Relaxed structures from a DFT study of the reaction Si-O + H2O → Si-OH + H-O of one molecule with one Si-O bond in organosilicate glass (SiCOH) with one methyl group to three Si (modelled as Si30C10O55H30)

They can include metastable forms, forms that only their symmetry keeps from distorting, and reference structures, such as a clean host or a free molecule. Many lattices were held, and may come from another functional. Learned potentials proposed many of the starting structures, and made any amorphous part.

A cell of the film after the reaction (10 C, 32 H, 56 O and 30 Si atoms), relaxed in r2SCAN+rVV10:
128
Lattice="12.0529 -0.1665 0.149 -0.1665 11.8521 0.194 0.1479 0.1981 12.4905" pbc="T T T"
O 10.247 0.028 0.273
O 4.114 9.007 0.414
C 8.161 9.494 0.619
O 4.318 1.075 0.728
H 3.045 3.913 0.712
Si 8.616 5.182 0.695
H 9.851 7.315 0.756
H 9.236 9.5 0.801
H 7.782 10.49 0.85
Si 2.75 1.502 0.863
O 5.607 6.945 1.04
O 6.738 1.977 1.326
H 7.693 8.794 1.316
C 2.536 3.242 1.413
H 1.475 3.514 1.436
C 9.435 6.613 1.483
Si 4.538 8.026 1.642
Si 10.14 0.667 1.748
O 9.382 2.084 1.651
H 2.624 6.476 1.705
Si 5.523 1.014 1.778
O 2.017 0.454 1.909
O 7.992 4.239 1.865
Si 7.958 2.66 2.147
H 10.27 6.186 2.051
O 5.938 11.36 2.15
H 8.795 7.151 2.186
O 11.573 0.924 2.445
H 2.958 3.4 2.411
C 3.105 7.167 2.403
H 2.359 7.896 2.735
O 5.289 8.885 2.808
O 9.079 11.502 2.8
Si 0.805 0.374 2.985
H 11.648 7.729 3.084
O 4.931 1.488 3.223
H 3.429 6.592 3.277
Si 5.834 10.284 3.368
O 0.224 10.701 3.557
O 7.752 2.361 3.709
O 7.298 10.068 4.039
C 11.696 7.815 4.174
Si 8.676 10.898 4.236
O 1.197 1.145 4.347
H 0.622 7.618 4.352
O 4.851 10.943 4.491
Si 4.919 0.688 4.642
H 10.93 7.159 4.599
Si 11.436 9.551 4.708
O 9.842 9.909 4.717
O 8.653 0.283 5.081
Si 7.717 1.613 5.134
H 2.116 3.859 5.45
H 6.843 7.931 5.393
O 3.606 1.05 5.452
O 6.211 1.156 5.492
Si 2.049 1.416 5.708
H 5.542 6.753 5.659
H 7.225 6.291 5.949
C 6.505 7.113 6.036
O 8.228 2.685 6.2
C 1.817 3.155 6.233
O 11.924 9.758 6.242
H 0.758 3.325 6.454
O 1.585 0.411 6.894
H 11.731 6.416 6.904
H 2.4 3.368 7.136
O 9.55 4.513 7.535
Si 8.785 3.098 7.643
H 0.632 5.331 7.57
Si 11.358 9.998 7.736
Si 6.372 7.647 7.786
O 10.507 11.371 7.812
C 11.96 5.967 7.876
H 3.029 6.402 7.896
O 3.149 10.385 7.938
O 5.223 8.788 7.958
O 9.849 1.961 8.122
O 10.42 8.759 8.162
H 0.379 6.904 8.342
O 7.795 8.296 8.266
Si 1.861 11.294 8.293
Si 9.718 0.406 8.55
O 8.014 11.781 8.547
Si 10.421 5.343 8.647
O 0.596 10.297 8.566
O 7.558 3.211 8.699
O 5.961 6.391 8.735
Si 4.479 9.96 8.762
O 5.435 11.263 8.824
C 3.089 6.62 8.97
Si 9.207 8.125 9.025
H 2.948 7.689 9.102
O 9.515 6.556 9.236
O 2.37 0.324 9.42
O 4.355 4.287 9.371
H 2.257 6.093 9.444
Si 4.657 5.866 9.575
Si 6.785 11.647 9.603
O 10.702 4.325 9.881
H 4.852 3.724 9.991
O 10.081 0.277 10.123
O 6.744 1.192 10.176
Si 7.324 2.682 10.218
O 4.08 9.473 10.259
O 9.159 8.881 10.46
O 7.112 10.547 10.711
H 1.26 8.215 10.817
Si 1.948 0.241 10.982
O 8.751 2.771 10.962
O 6.226 3.504 11.063
Si 10.166 3.526 11.171
O 5.04 6.15 11.168
O 0.182 11.935 11.222
O 6.815 8.066 11.269
Si 11.026 0.711 11.359
Si 7.87 9.297 11.379
O 11.229 2.33 11.455
H 6.562 4.27 11.561
H 2.353 7.083 11.639
C 1.944 8.096 11.664
Si 3.24 9.407 11.653
O 2.32 1.553 11.839
O 2.491 10.829 11.871
Si 6.255 6.775 12.031
O 7.484 5.697 12.187
O 9.932 4.593 12.363
H 1.354 8.207 12.581

A cell of the film after the gas was taken out (10 C, 30 H, 55 O and 30 Si atoms), relaxed in r2SCAN+rVV10:
125
Lattice="12.0529 -0.1665 0.149 -0.1665 11.8521 0.194 0.1479 0.1981 12.4905" pbc="T T T"
O 10.401 0.075 0.24
O 3.821 9.14 0.518
C 8.339 9.473 0.532
H 2.914 3.974 0.552
H 9.415 9.646 0.574
O 4.224 1.175 0.682
Si 2.642 1.556 0.742
Si 8.742 5.382 0.756
H 7.849 10.325 1.006
O 5.668 7.343 1.123
H 8.107 8.587 1.128
O 6.65 2.105 1.164
C 2.365 3.306 1.226
H 1.302 3.565 1.172
H 10.26 7.264 1.176
O 9.309 2.138 1.417
Si 10.113 0.763 1.672
Si 5.451 1.168 1.706
O 7.947 4.337 1.724
H 2.788 6.364 1.658
Si 4.413 8.204 1.712
O 1.887 0.531 1.784
C 9.73 6.528 1.787
Si 7.912 2.753 1.951
O 5.853 11.515 2.129
H 2.716 3.493 2.247
H 10.474 5.934 2.328
C 3.135 7.084 2.406
O 11.476 1.085 2.487
H 9.125 7.062 2.526
O 9.012 11.604 2.694
H 2.27 7.655 2.757
Si 0.731 0.468 2.917
O 4.984 9.14 2.919
O 4.915 1.721 3.146
H 11.738 7.731 3.153
H 3.538 6.521 3.254
Si 5.716 10.485 3.383
O 0.117 10.797 3.443
O 7.772 2.404 3.511
O 7.207 10.152 3.938
Si 8.597 10.966 4.116
C 11.739 7.912 4.23
O 1.246 1.17 4.273
H 0.677 7.825 4.471
O 4.868 11.254 4.548
Si 4.939 1.014 4.614
Si 11.359 9.66 4.628
O 9.752 9.951 4.575
H 11.01 7.236 4.688
O 8.576 0.342 4.973
Si 7.782 1.762 4.981
O 3.633 1.448 5.417
O 6.246 1.514 5.435
H 6.28 7.758 5.448
H 1.728 3.928 5.623
Si 2.027 1.482 5.663
O 8.517 2.823 5.926
H 6.918 6.18 5.943
H 5.176 6.486 6
O 11.818 9.984 6.146
C 6.159 6.938 6.163
C 1.483 3.11 6.307
H 0.398 3.105 6.46
O 1.733 0.333 6.763
H 11.97 6.661 7.024
H 1.955 3.31 7.275
Si 8.93 3.224 7.424
O 9.727 4.628 7.398
H 0.745 5.448 7.621
Si 11.326 10.102 7.675
C 0.05 6.271 7.808
Si 6.331 7.538 7.89
O 3.205 10.294 7.919
O 10.502 11.472 7.891
O 9.879 2.057 8.043
O 10.38 8.85 8.03
O 7.773 8.279 8.075
O 5.175 8.626 8.223
Si 1.924 11.234 8.199
O 8.108 0.071 8.279
O 7.585 3.337 8.313
H 3.644 4.637 8.375
O 0.613 10.293 8.449
Si 9.645 0.527 8.526
H 0.506 6.95 8.535
Si 10.497 5.472 8.578
O 6.214 6.289 8.932
Si 9.165 8.213 8.887
Si 4.468 9.912 8.87
O 5.446 11.203 8.897
H 3.109 6.152 9.119
O 9.541 6.663 9.135
O 2.425 0.271 9.327
C 3.596 5.192 9.318
Si 6.75 11.839 9.592
Si 7.175 3.001 9.848
O 10.695 4.447 9.814
O 6.633 1.482 9.952
H 2.97 4.622 10.011
Si 5.295 5.436 9.971
O 9.857 0.438 10.13
O 6.001 4.003 10.275
O 9.036 9.04 10.272
O 3.959 9.554 10.359
O 0.236 0.333 10.67
H 1.308 8.002 10.668
Si 1.83 0.248 10.834
O 8.499 3.192 10.769
O 7.202 10.909 10.824
Si 10.005 3.721 11.073
O 6.668 8.401 11.236
Si 10.92 0.855 11.269
Si 7.862 9.513 11.311
O 10.98 2.467 11.4
O 5.249 6.219 11.406
H 2.521 7.009 11.502
C 1.939 7.934 11.561
O 2.278 1.527 11.707
Si 3.029 9.413 11.681
O 2.104 10.749 11.789
Si 6.375 7.106 12.158
O 9.929 4.767 12.295
O 7.768 6.305 12.327
H 1.276 7.866 12.43

A cell of the film with the gas or its products, at a minimum along the reaction's path (10 C, 32 H, 56 O and 30 Si atoms), relaxed in r2SCAN+rVV10:
128
Lattice="11.9512 -0.0943 0.067 -0.0942 12.1278 0.0674 0.0664 0.0679 11.9111" pbc="T T T"
Si 2.805 2.312 0.239
O 2.661 5.8 0.219
Si 9.571 11.693 0.298
O 3.021 10.571 0.443
C 7.89 11.016 0.571
O 8.893 3.547 0.665
Si 8.466 5.122 0.725
O 3.518 0.989 0.847
O 9.818 6.03 0.891
H 7.935 9.97 0.892
O 0.412 6.857 1.293
H 7.346 11.587 1.329
O 1.9 2.945 1.401
O 11.656 4.282 1.516
Si 2.752 11.747 1.521
O 10.503 11.526 1.635
O 1.149 12.003 1.619
Si 11.137 5.784 1.787
H 6.396 4.836 1.988
O 11.553 1.789 2.136
C 7.323 5.402 2.134
Si 0.518 3.201 2.165
H 7.063 6.462 2.217
Si 11.794 0.203 2.287
H 4.412 2.297 3.009
H 7.777 5.085 3.08
H 9.806 8.591 3.105
H 4.45 10.944 3.126
C 3.386 11.194 3.152
H 5.395 0.863 3.331
O 10.745 5.965 3.339
H 6.118 2.469 3.432
H 2.838 10.281 3.414
H 8.664 10.895 3.41
H 11.535 8.488 3.457
C 5.209 1.891 3.64
H 10.7 10.026 3.626
O 0.886 3.574 3.685
C 10.595 8.954 3.771
H 8.139 0.319 3.926
H 5.461 6.138 3.87
H 3.208 11.921 3.949
O 11.742 12.015 3.937
H 7.066 10.981 4.167
C 8.09 11.373 4.206
O 2.749 5.021 4.822
H 4.641 7.364 4.835
Si 10.625 5.649 4.923
C 5.195 6.422 4.891
Si 1.304 4.332 5.044
O 10.852 1.994 5.192
O 9.712 4.33 5.151
Si 11.474 0.506 5.32
Si 4.83 2.091 5.425
O 0.172 5.429 5.412
H 6.117 6.585 5.459
Si 10.244 8.553 5.529
O 4.901 3.693 5.728
Si 4.145 5.137 5.662
O 9.986 6.939 5.66
O 3.373 1.511 5.884
O 8.372 2.144 5.927
Si 8.8 11.051 5.88
Si 9.783 2.938 5.976
O 0.887 0.671 6.12
O 8.97 9.433 6.106
O 10.297 11.671 6.078
H 6.995 4.35 6.179
O 5.923 1.312 6.335
O 1.433 3.267 6.255
O 11.553 8.923 6.421
H 4.505 9.109 6.377
Si 1.957 1.779 6.619
Si 7.433 1.245 6.906
O 7.49 4.789 6.885
O 7.843 11.82 6.971
H 4.337 10.718 7.095
O 3.786 5.498 7.194
C 4.514 9.66 7.322
O 10.289 3.129 7.495
H 7.027 4.526 7.699
O 1.748 9.223 7.81
H 5.515 9.57 7.755
Si 0.135 9.142 7.861
O 2.101 1.672 8.227
O 1.361 5.954 8.161
H 5.948 6.857 8.253
O 7.488 1.877 8.383
Si 2.949 5.968 8.467
H 7.69 6.871 8.544
Si 3.226 9.039 8.467
O 11.476 10.357 8.651
O 11.597 7.776 8.806
H 5.03 0.706 8.92
O 10.826 5.274 8.947
O 3.412 7.466 8.867
Si 10.719 3.659 8.952
C 6.711 6.9 9.032
Si 0.109 6.377 9.11
H 4.164 2.18 9.337
O 0.236 3.202 9.288
Si 1.121 1.875 9.508
O 6.451 4.08 9.477
O 0.112 0.631 9.635
C 4.997 1.54 9.628
Si 6.591 2.442 9.625
H 6.614 7.856 9.56
O 3.251 4.961 9.696
O 3.293 9.855 9.875
O 9.653 3.192 10.054
Si 11.666 11.11 10.063
Si 6.566 5.537 10.247
H 4.795 1.122 10.617
O 0.594 6.342 10.655
O 1.997 1.999 10.85
O 0.937 10.556 10.82
O 7.433 2.163 10.989
O 10.33 10.99 10.955
Si 3.792 5.039 11.223
O 7.864 5.576 11.213
O 5.256 5.715 11.224
Si 2.336 9.848 11.176
Si 8.965 2.548 11.364
H 7.381 11.127 11.552
O 2.044 8.343 11.659
O 9.736 1.221 11.815
O 3.956 3.521 11.776
Si 1.464 6.872 11.91

A cell of the film with the gas or its products, at a minimum along the reaction's path (10 C, 32 H, 56 O and 30 Si atoms), relaxed in r2SCAN+rVV10:
128
Lattice="11.9512 -0.0943 0.067 -0.0942 12.1278 0.0674 0.0664 0.0679 11.9111" pbc="T T T"
Si 2.798 2.306 0.223
O 2.685 5.803 0.173
Si 9.542 11.693 0.307
O 3.002 10.55 0.447
O 8.893 3.562 0.602
C 7.86 11.039 0.632
Si 8.493 5.141 0.69
O 3.522 0.98 0.807
O 9.854 6.027 0.889
H 7.893 9.996 0.96
O 0.447 6.834 1.28
O 1.916 2.937 1.405
H 7.35 11.627 1.401
O 11.665 4.261 1.533
Si 2.773 11.746 1.513
O 10.512 11.519 1.614
O 1.171 11.989 1.642
Si 11.17 5.772 1.786
H 6.417 4.844 1.921
O 11.571 1.768 2.142
C 7.343 5.404 2.091
Si 0.534 3.18 2.176
H 7.081 6.461 2.198
Si 11.803 0.179 2.285
H 7.781 5.062 3.036
H 9.753 8.527 3.12
H 4.567 11.09 3.067
C 3.484 11.236 3.125
H 5.287 1.156 3.243
H 4.24 2.579 3.157
O 10.796 5.975 3.342
H 3.034 10.274 3.397
H 8.553 10.794 3.417
H 5.96 2.762 3.539
H 11.488 8.486 3.463
H 10.601 9.992 3.641
C 5.08 2.126 3.697
O 0.903 3.547 3.697
H 5.403 5.757 3.756
C 10.533 8.916 3.783
H 8.05 0.23 3.928
H 3.263 11.943 3.928
O 11.733 11.965 3.929
H 6.975 10.9 4.212
C 8.001 11.286 4.221
H 4.939 7.154 4.726
C 5.311 6.126 4.779
O 2.749 4.979 4.89
Si 10.644 5.605 4.909
Si 1.309 4.277 5.076
O 9.727 4.283 5.087
O 10.831 1.937 5.169
H 6.303 6.121 5.239
Si 11.439 0.445 5.309
O 0.169 5.373 5.443
Si 4.757 2.067 5.506
Si 10.2 8.505 5.542
Si 4.153 5.081 5.725
O 9.96 6.874 5.671
O 3.333 1.358 5.9
O 8.358 2.091 5.878
Si 9.758 2.897 5.93
Si 8.749 10.991 5.883
O 10.254 11.599 6.037
O 0.828 0.596 6.144
O 4.719 3.593 6.06
O 8.92 9.369 6.129
O 5.905 1.221 6.279
O 1.429 3.181 6.26
O 11.504 8.881 6.435
H 4.514 8.989 6.43
Si 1.925 1.682 6.629
Si 7.411 1.216 6.864
O 7.695 4.794 6.865
H 8.236 5.59 6.963
H 4.289 10.655 6.989
O 7.828 11.79 6.979
O 3.836 5.747 7.163
C 4.487 9.629 7.318
O 10.276 3.109 7.445
H 7.271 4.641 7.726
O 1.717 9.22 7.785
H 5.478 9.607 7.781
Si 0.107 9.122 7.866
O 2.073 1.581 8.238
O 1.383 5.946 8.155
H 6.001 6.863 8.202
O 7.464 1.894 8.322
Si 2.969 6.033 8.469
Si 3.183 9.071 8.477
H 7.696 7.106 8.687
O 11.445 10.329 8.668
H 4.94 0.873 8.785
O 11.594 7.749 8.815
Si 10.718 3.627 8.903
O 10.837 5.245 8.901
O 3.353 7.521 8.972
Si 0.118 6.347 9.098
C 6.673 6.975 9.057
O 0.233 3.17 9.24
H 4.147 2.347 9.324
O 6.526 4.136 9.427
C 4.958 1.656 9.549
Si 1.094 1.835 9.507
Si 6.589 2.489 9.563
O 3.316 4.974 9.643
H 6.401 7.895 9.587
O 0.063 0.612 9.663
O 3.22 9.941 9.852
O 9.652 3.162 10.004
Si 11.614 11.089 10.081
Si 6.593 5.57 10.238
H 4.762 1.177 10.512
O 0.59 6.298 10.646
O 1.961 1.995 10.852
O 7.417 2.173 10.931
O 0.87 10.545 10.87
O 10.26 10.975 10.949
Si 3.815 5.031 11.189
O 7.907 5.639 11.181
O 5.29 5.685 11.227
Si 2.293 9.86 11.175
Si 8.95 2.543 11.32
O 2.032 8.336 11.614
H 7.324 11.156 11.631
O 3.943 3.512 11.739
O 9.702 1.218 11.808
Si 1.475 6.859 11.88

A cell of the film with the gas or its products, at a minimum along the reaction's path (10 C, 32 H, 56 O and 30 Si atoms), relaxed in r2SCAN+rVV10:
128
Lattice="11.9512 -0.0943 0.067 -0.0942 12.1278 0.0674 0.0664 0.0679 11.9111" pbc="T T T"
Si 2.652 2.424 0.083
Si 8.657 1.965 0.158
O 2.781 10.62 0.35
Si 9.536 11.332 0.545
O 3.432 1.089 0.585
H 9.168 8.907 0.673
O 9.585 5.657 0.836
C 8.549 9.802 0.799
O 8.723 0.508 0.872
Si 8.176 4.824 0.922
O 0.095 6.854 0.988
O 8.377 3.214 1.169
O 1.906 3.033 1.368
Si 2.898 11.827 1.414
O 10.879 11.397 1.476
O 11.601 4.259 1.603
Si 10.955 5.723 1.668
H 8.059 9.756 1.774
O 1.432 12.065 2.049
O 11.648 1.734 2.126
Si 0.533 3.196 2.178
H 6.122 5.039 2.198
H 7.037 6.556 2.221
Si 11.935 0.162 2.333
C 7.127 5.467 2.279
H 5.113 11.331 2.368
C 4.073 11.24 2.696
H 3.864 10.176 2.852
H 4.402 2.279 2.957
H 9.668 8.586 3.016
O 10.594 6.138 3.188
H 7.53 5.204 3.262
H 8.706 11.274 3.316
H 5.604 1.073 3.448
H 11.396 8.655 3.364
H 10.437 10.124 3.432
H 6.021 2.782 3.457
H 5.072 6.532 3.555
C 10.42 9.062 3.648
C 5.215 2.067 3.66
O 0.919 3.578 3.699
H 3.951 11.752 3.652
H 8.043 0.607 3.868
H 7.065 11.199 3.956
O 11.579 11.966 3.962
C 8.051 11.657 4.098
C 5.088 6.654 4.638
O 2.592 5.352 4.723
O 10.564 2.058 4.786
Si 10.461 5.818 4.766
H 4.694 7.65 4.868
Si 1.224 4.532 4.968
O 9.5 4.514 4.975
H 6.127 6.617 4.98
Si 11.297 0.665 5.222
O -0.005 5.547 5.241
Si 4.703 2.331 5.406
Si 10.073 8.73 5.413
Si 4.038 5.419 5.489
O 9.837 7.101 5.54
O 4.683 3.938 5.615
Si 9.672 3.065 5.681
O 3.243 1.702 5.811
Si 8.662 11.267 5.793
O 0.681 1.035 6.019
O 8.224 2.403 5.951
O 8.802 9.637 5.964
O 10.132 11.917 6.118
H 4.256 9.654 6.239
O 1.425 3.573 6.254
O 11.347 9.144 6.329
O 5.765 1.64 6.431
Si 1.84 2.035 6.549
O 7.631 12.005 6.837
Si 7.297 1.445 6.886
O 3.815 5.906 7.013
O 10.504 3.228 7.052
H 4.133 11.19 7.107
C 4.297 10.114 7.232
H 5.305 9.966 7.631
O 1.546 9.552 7.66
Si 11.89 9.314 7.829
O 1.346 6.32 7.861
O 1.979 1.888 8.158
H 6.136 6.458 8.157
Si 2.916 6.323 8.257
Si 3.022 9.392 8.333
O 7.485 1.942 8.419
O 10.834 5.518 8.404
Si 10.702 3.92 8.487
H 7.846 6.116 8.49
O 11.199 10.545 8.61
O 3.322 7.826 8.693
O 11.497 8.014 8.706
Si 0.059 6.601 8.806
C 6.898 6.426 8.942
H 4.322 1.42 9.014
H 8.772 2.936 8.954
O 0.071 3.433 9.155
H 5.464 0.091 9.268
O 9.36 3.621 9.341
H 7.029 7.441 9.331
O 11.851 0.752 9.445
Si 0.926 2.074 9.388
O 3.128 5.271 9.463
C 5.118 1.051 9.668
Si 6.522 2.221 9.748
O 6.094 3.787 9.684
O 2.985 10.141 9.77
Si 11.399 11.384 9.978
Si 6.427 5.271 10.286
O 0.44 6.372 10.36
H 4.696 0.855 10.654
H 10.152 2.833 10.659
O 1.709 2.115 10.791
O 0.655 10.847 10.787
O 10.067 11.389 10.887
O 7.492 1.97 11.015
Si 3.603 5.211 11.012
O 5.096 5.813 11.094
Si 2.02 10.032 11.059
O 10.188 2.208 11.405
O 7.595 5.142 11.382
O 1.655 8.497 11.412
O 3.706 3.66 11.485
Si 1.207 6.97 11.655
O 2.531 6.05 11.913
H 7.835 9.84 11.941

A cell of the film after the reaction (10 C, 32 H, 56 O and 30 Si atoms), relaxed in r2SCAN+rVV10:
128
Lattice="11.9512 -0.0943 0.067 -0.0942 12.1278 0.0674 0.0664 0.0679 11.9111" pbc="T T T"
Si 8.636 1.957 0.141
Si 2.661 2.423 0.091
O 2.821 10.612 0.34
Si 9.508 11.324 0.542
O 3.446 1.086 0.583
H 9.15 8.9 0.648
O 8.68 0.496 0.847
O 9.591 5.647 0.83
C 8.528 9.79 0.792
Si 8.179 4.819 0.916
O 0.094 6.867 0.984
O 8.374 3.207 1.155
O 1.92 3.022 1.385
Si 2.888 11.826 1.404
O 10.827 11.407 1.502
O 11.626 4.27 1.589
Si 10.962 5.726 1.662
H 8.055 9.732 1.775
O 1.394 12.062 1.963
O 11.637 1.748 2.121
Si 0.538 3.2 2.178
H 6.126 5.037 2.185
H 7.05 6.548 2.231
Si 11.918 0.173 2.319
C 7.133 5.458 2.277
H 5.047 11.287 2.46
C 3.993 11.246 2.749
H 4.386 2.29 2.949
H 3.737 10.196 2.93
H 9.694 8.602 3.01
O 10.597 6.133 3.183
H 7.528 5.18 3.26
H 8.724 11.266 3.315
H 5.58 1.072 3.431
H 6.012 2.778 3.444
H 11.418 8.643 3.379
H 10.48 10.126 3.444
C 5.2 2.068 3.648
H 5.107 6.514 3.564
O 0.914 3.581 3.702
C 10.445 9.064 3.654
H 3.85 11.794 3.682
H 8.079 0.613 3.857
H 7.077 11.218 3.946
O 11.622 11.982 3.958
C 8.07 11.662 4.091
C 5.098 6.649 4.645
O 2.601 5.348 4.72
O 10.574 2.056 4.788
Si 10.468 5.819 4.762
H 4.688 7.643 4.854
Si 1.228 4.535 4.968
O 9.511 4.512 4.975
H 6.13 6.628 5.008
Si 11.314 0.665 5.222
O 0.003 5.556 5.239
Si 4.703 2.327 5.399
Si 10.077 8.728 5.414
Si 4.045 5.415 5.491
O 9.838 7.099 5.535
O 4.69 3.933 5.617
Si 9.68 3.064 5.681
O 3.245 1.704 5.819
Si 8.674 11.268 5.787
O 8.23 2.404 5.94
O 0.686 1.039 6.034
O 8.804 9.637 5.957
O 10.15 11.905 6.106
O 1.428 3.579 6.256
O 11.345 9.138 6.34
H 4.305 9.613 6.25
O 5.771 1.624 6.408
Si 1.843 2.042 6.559
O 7.65 12.009 6.835
Si 7.302 1.447 6.874
O 3.819 5.899 7.015
O 10.505 3.224 7.057
H 4.117 11.174 7.063
C 4.306 10.107 7.227
O 1.554 9.545 7.65
H 5.308 10.001 7.655
Si 11.899 9.31 7.834
O 1.352 6.312 7.864
O 1.981 1.901 8.169
H 6.143 6.499 8.167
Si 2.921 6.318 8.26
Si 3.028 9.387 8.325
O 7.474 1.962 8.403
O 10.838 5.515 8.407
Si 10.698 3.918 8.492
H 7.847 6.108 8.487
O 11.217 10.541 8.623
O 3.325 7.822 8.692
O 11.511 8.011 8.715
Si 0.066 6.595 8.81
C 6.909 6.438 8.947
H 4.299 1.441 9.002
H 8.762 2.946 8.954
H 5.446 0.112 9.229
O 0.061 3.429 9.169
O 9.351 3.63 9.342
H 7.07 7.445 9.346
Si 0.927 2.076 9.4
O 11.862 0.746 9.459
O 3.134 5.27 9.468
C 5.102 1.067 9.644
Si 6.506 2.236 9.729
O 6.082 3.803 9.673
O 2.988 10.142 9.759
Si 11.411 11.378 9.993
Si 6.426 5.281 10.284
O 0.45 6.367 10.362
H 4.69 0.856 10.631
H 10.157 2.826 10.666
O 1.711 2.124 10.803
O 0.67 10.849 10.807
O 10.075 11.373 10.897
O 7.471 1.981 10.998
Si 3.607 5.212 11.018
O 5.097 5.822 11.098
Si 2.037 10.031 11.059
O 10.172 2.181 11.394
O 7.595 5.144 11.379
O 1.67 8.496 11.41
O 3.713 3.662 11.495
Si 1.213 6.973 11.656
O 2.534 6.049 11.92
H 7.801 9.832 11.947

A cell of the film after the gas was taken out (10 C, 30 H, 55 O and 30 Si atoms), relaxed in r2SCAN+rVV10:
125
Lattice="11.9512 -0.0943 0.067 -0.0942 12.1278 0.0674 0.0664 0.0679 11.9111" pbc="T T T"
O 2.665 5.84 0.141
Si 2.821 2.351 0.237
Si 9.596 11.71 0.34
O 3.048 10.617 0.447
O 8.821 3.573 0.648
C 7.915 11.039 0.633
Si 8.437 5.16 0.659
O 3.54 1.043 0.866
O 9.813 6.029 0.858
H 7.952 9.999 0.972
O 0.415 6.811 1.31
O 1.913 3.005 1.386
H 7.371 11.629 1.376
O 11.607 4.247 1.513
Si 2.828 11.781 1.549
O 10.578 11.498 1.635
O 1.228 11.987 1.732
Si 11.113 5.758 1.776
H 6.347 4.927 1.89
C 7.275 5.49 2.039
O 11.602 1.765 2.141
H 7.02 6.552 2.1
Si 0.525 3.201 2.156
Si 11.842 0.184 2.321
H 7.713 5.187 2.996
H 4.673 11.118 3.039
H 4.318 2.623 3.145
H 9.811 8.585 3.088
C 3.59 11.243 3.128
H 5.331 1.178 3.265
O 10.697 5.926 3.33
H 11.538 8.46 3.445
H 3.164 10.265 3.383
H 8.705 10.94 3.384
H 6.031 2.77 3.561
H 10.726 10.011 3.596
C 5.134 2.155 3.707
O 0.887 3.579 3.676
C 10.605 8.943 3.752
H 8.169 0.357 3.908
H 5.566 5.842 3.879
H 3.375 11.924 3.955
O 11.726 12.012 3.974
H 7.089 11.019 4.101
C 8.112 11.407 4.172
H 4.893 7.233 4.727
O 2.76 5.021 4.815
Si 10.615 5.65 4.924
C 5.317 6.233 4.867
Si 1.312 4.335 5.033
O 10.825 2.005 5.197
O 9.67 4.365 5.242
Si 11.449 0.512 5.346
O 0.169 5.427 5.392
H 6.246 6.329 5.438
Si 4.774 2.127 5.51
Si 10.239 8.57 5.511
Si 4.124 5.139 5.713
O 9.991 6.952 5.656
O 3.338 1.441 5.894
Si 8.779 11.058 5.857
O 8.342 2.19 5.976
Si 9.775 2.938 6.006
O 4.743 3.669 6.026
O 8.948 9.437 6.064
O 10.266 11.685 6.101
O 0.84 0.684 6.171
O 1.441 3.268 6.244
O 5.899 1.291 6.322
O 11.527 8.967 6.42
H 4.479 8.941 6.454
Si 1.94 1.776 6.635
Si 7.402 1.237 6.908
O 7.806 11.812 6.937
O 3.72 5.752 7.148
H 4.333 10.6 7.055
C 4.489 9.558 7.358
O 10.284 3.133 7.525
O 1.714 9.206 7.825
H 5.483 9.482 7.808
Si 0.1 9.156 7.867
H 5.901 6.674 8.115
O 2.095 1.702 8.243
O 1.297 5.967 8.17
H 7.664 6.518 8.262
O 7.47 1.82 8.399
Si 2.884 6.014 8.479
Si 3.175 9.032 8.52
O 11.474 10.374 8.678
C 6.737 6.707 8.817
O 11.518 7.785 8.78
H 5.093 0.525 9.035
Si 10.709 3.657 8.99
O 10.779 5.275 8.993
O 3.304 7.481 9.018
Si 0.051 6.402 9.121
H 6.801 7.718 9.232
H 4.173 2.003 9.299
O 0.239 3.232 9.318
Si 1.12 1.899 9.526
O 6.415 3.975 9.543
O 0.1 0.662 9.638
O 3.23 4.931 9.629
C 5.008 1.412 9.673
Si 6.578 2.355 9.657
O 3.237 9.902 9.891
O 9.647 3.155 10.076
Si 11.653 11.143 10.082
Si 6.564 5.477 10.164
H 4.776 1.062 10.681
O 0.557 6.416 10.657
O 1.999 2.001 10.867
O 0.911 10.613 10.878
O 7.451 2.057 11.002
O 10.303 11.033 10.954
O 7.866 5.604 11.13
O 5.249 5.755 11.118
Si 3.792 5.063 11.152
Si 2.311 9.895 11.215
Si 8.952 2.526 11.392
H 7.412 11.138 11.61
O 3.962 3.558 11.742
O 2.001 8.4 11.727
O 9.765 1.248 11.909
Si 1.452 6.905 11.911
